Relaxed crystal structures

La2SbTe (P4/mmm), relaxed in r2SCAN+rVV10:
{"group": "P4/mmm", "cell": {"a": 4.592, "c": 6.488}, "sites": [["La", "1a", 0, 0, 0], ["La", "1d", 0.5, 0.5, 0.5], ["Sb", "1c", 0.5, 0.5, 0], ["Te", "1b", 0, 0, 0.5]]}

Ba2La2Sb3 (I213), relaxed in r2SCAN+rVV10:
{"group": "I2_13", "cell": {"a": 10.019}, "sites": [["La", "8a", 0.0697, 0.0697, 0.0697], ["Ba", "8a", 0.3269, 0.3269, 0.3269], ["Sb", "12b", 0.3567, 0, 0.25]]}

BaLa3Sb3 (R3c), relaxed in r2SCAN+rVV10:
{"group": "R3c", "cell": {"a": 13.845, "c": 8.619}, "sites": [["Ba", "6a", 0, 0, 0.155], ["La", "18b", 0.8783, 0.2618, 0.6332], ["Sb", "18b", 0.8241, 0.0446, 0.4303]]}

BaLa3Sb2 (P4/nmm), relaxed in r2SCAN+rVV10:
{"group": "P4/nmm", "origin": 2, "cell": {"a": 4.753, "c": 18.616}, "sites": [["La", "4f", 0.75, 0.25, 0.2568], ["Ba", "2c", 0.25, 0.25, 0.0721], ["Sb", "2c", 0.25, 0.25, 0.8736], ["La", "2c", 0.25, 0.25, 0.4317], ["Sb", "2c", 0.25, 0.25, 0.6107]]}

BaLaSb (P4/nmm), relaxed in r2SCAN+rVV10:
{"group": "P4/nmm", "origin": 2, "cell": {"a": 4.979, "c": 9.274}, "sites": [["La", "2a", 0.75, 0.25, 0], ["Ba", "2c", 0.25, 0.25, 0.6412], ["Sb", "2c", 0.25, 0.25, 0.2525]]}

BaLa2Sb2 (P4/mbm), relaxed in r2SCAN:
{"group": "P4/mbm", "cell": {"a": 9.038, "c": 4.346}, "sites": [["Ba", "2a", 0, 0, 0], ["La", "4h", 0.147, 0.647, 0.5], ["Sb", "4g", 0.3507, 0.8507, 0]]}

Ba2La2Sb3 (I-4), relaxed in r2SCAN:
{"group": "I-4", "cell": {"a": 10.094, "c": 10.118}, "sites": [["La", "8g", 0.0739, 0.8178, 0.194], ["Ba", "8g", 0.9347, 0.3234, 0.555], ["Sb", "2b", 0, 0, 0.5], ["Sb", "2c", 0, 0.5, 0.25], ["Sb", "8g", 0.3781, 0.7312, 0.3772]]}

BaLa7Sb6 (P21), relaxed in r2SCAN+rVV10:
{"group": "P2_1", "cell": {"a": 9.765, "b": 9.774, "c": 9.778, "beta": 89.6}, "sites": [["Ba", "2a", 0.0706, 0.072, 0.8195], ["La", "2a", 0.4311, 0.9314, 0.3217], ["La", "2a", 0.5752, 0.5698, 0.3196], ["La", "2a", 0.9297, 0.4252, 0.8252], ["La", "2a", 0.3223, 0.3199, 0.0717], ["La", "2a", 0.183, 0.6789, 0.5693], ["La", "2a", 0.8187, 0.8207, 0.5672], ["La", "2a", 0.6788, 0.1811, 0.0721], ["Sb", "2a", 0.3827, 0.9991, 0.0034], ["Sb", "2a", 0.1255, 0.9974, 0.488], ["Sb", "2a", 0.2516, 0.3831, 0.7513], ["Sb", "2a", 0.739, 0.1263, 0.7496], ["Sb", "2a", 0.0018, 0.2427, 0.1349], ["Sb", "2a", 0.5007, 0.7515, 0.6242]]}

Ba5La3Sb6 (Pc), relaxed in r2SCAN+rVV10:
{"group": "Pc", "cell": {"a": 8.639, "b": 14.573, "c": 8.748, "beta": 108.45}, "sites": [["La", "2a", 0.14, 0.7525, 0], ["La", "2a", 0.6424, 0.2496, 0.4983], ["La", "2a", 0.7565, -0.0022, 0.3922], ["Ba", "2a", 0.244, 0.496, 0.8929], ["Ba", "2a", 0.6716, 0.4323, 0.1683], ["Ba", "2a", 0.1886, 0.9307, 0.6827], ["Ba", "2a", 0.4309, 0.824, 0.4333], ["Ba", "2a", 0.9275, 0.3175, 0.9332], ["Sb", "2a", 0.4613, 0.9329, 0.0668], ["Sb", "2a", 0.9318, 0.4213, 0.554], ["Sb", "2a", 0.3147, 0.6924, 0.7092], ["Sb", "2a", 0.8181, 0.1773, 0.2046], ["Sb", "2a", 0.4905, 0.6346, 0.2335], ["Sb", "2a", 0.9827, 0.1245, 0.7291]]}

Ba3La2Sb3 (P63/mcm), relaxed in r2SCAN:
{"group": "P6_3/mcm", "cell": {"a": 9.974, "c": 7.136}, "sites": [["La", "4d", "1/3", "2/3", 0], ["Ba", "6g", 0.2547, 0, 0.25], ["Sb", "6g", 0.6063, 0, 0.25]]}

LaScSb (I4/mmm), relaxed in r2SCAN:
{"group": "I4/mmm", "cell": {"a": 4.504, "c": 17.164}, "sites": [["Sc", "4c", 0, 0.5, 0], ["La", "4e", 0, 0, 0.3236], ["Sb", "4e", 0, 0, 0.1221]]}

Ba5La3Sb6 (P1), relaxed in r2SCAN+rVV10:
{"group": "P1", "cell": {"a": 8.872, "b": 14.315, "c": 8.75, "alpha": 91.1, "beta": 109.83, "gamma": 90.73}, "sites": [["La", "1a", 0.75, 0, 0.39], ["La", "1a", 0.7557, -0.001, 0.8917], ["La", "1a", 0.6732, 0.4312, 0.1784], ["La", "1a", 0.1855, 0.9284, 0.6844], ["La", "1a", 0.4323, 0.1777, 0.9315], ["La", "1a", 0.9209, 0.6834, 0.4276], ["Ba", "1a", 0.1364, 0.7511, 0.0045], ["Ba", "1a", 0.1398, 0.249, 0.4994], ["Ba", "1a", 0.6446, 0.2475, 0.505], ["Ba", "1a", 0.6359, 0.7521, -0.0073], ["Ba", "1a", 0.2386, 0.5026, 0.8934], ["Ba", "1a", 0.2509, 0.4982, 0.3984], ["Ba", "1a", 0.6708, 0.5697, 0.6819], ["Ba", "1a", 0.1835, 0.0708, 0.1854], ["Ba", "1a", 0.4306, 0.8221, 0.4249], ["Ba", "1a", 0.9288, 0.3177, 0.9291], ["Sb", "1a", 0.4495, 0.9499, 0.0543], ["Sb", "1a", 0.2867, 0.6965, 0.6764], ["Sb", "1a", 0.5158, 0.6204, 0.253], ["Sb", "1a", 0.9239, 0.4424, 0.5449], ["Sb", "1a", 0.7976, 0.1794, 0.1778], ["Sb", "1a", 0.0023, 0.1119, 0.7466], ["Sb", "1a", 0.4481, 0.0561, 0.5865], ["Sb", "1a", 0.3254, 0.3102, 0.1807], ["Sb", "1a", 0.5005, 0.3695, 0.7723], ["Sb", "1a", 0.9264, 0.5636, 0.0795], ["Sb", "1a", 0.8235, 0.8246, 0.6765], ["Sb", "1a", -0.0126, 0.8787, 0.2636]]}

Ba5La3Sb6 (P21), relaxed in r2SCAN+rVV10:
{"group": "P2_1", "cell": {"a": 10.123, "b": 10.134, "c": 10.13, "beta": 90.17}, "sites": [["La", "2a", 0.0719, 0.07, 0.8222], ["La", "2a", 0.5646, 0.5659, 0.3207], ["La", "2a", 0.4293, 0.9281, 0.3208], ["Ba", "2a", 0.9318, 0.4312, 0.8153], ["Ba", "2a", 0.327, 0.3227, 0.0768], ["Ba", "2a", 0.8231, 0.8237, 0.5738], ["Ba", "2a", 0.1747, 0.6707, 0.576], ["Ba", "2a", 0.6753, 0.1758, 0.0733], ["Sb", "2a", 0.3668, 0.0006, -0.0038], ["Sb", "2a", 0.1456, -0.0002, 0.5169], ["Sb", "2a", 0.2651, 0.354, 0.7489], ["Sb", "2a", 0.75, 0.132, 0.748], ["Sb", "2a", -0.0003, 0.2595, 0.1154], ["Sb", "2a", 0.4994, 0.7448, 0.6078]]}
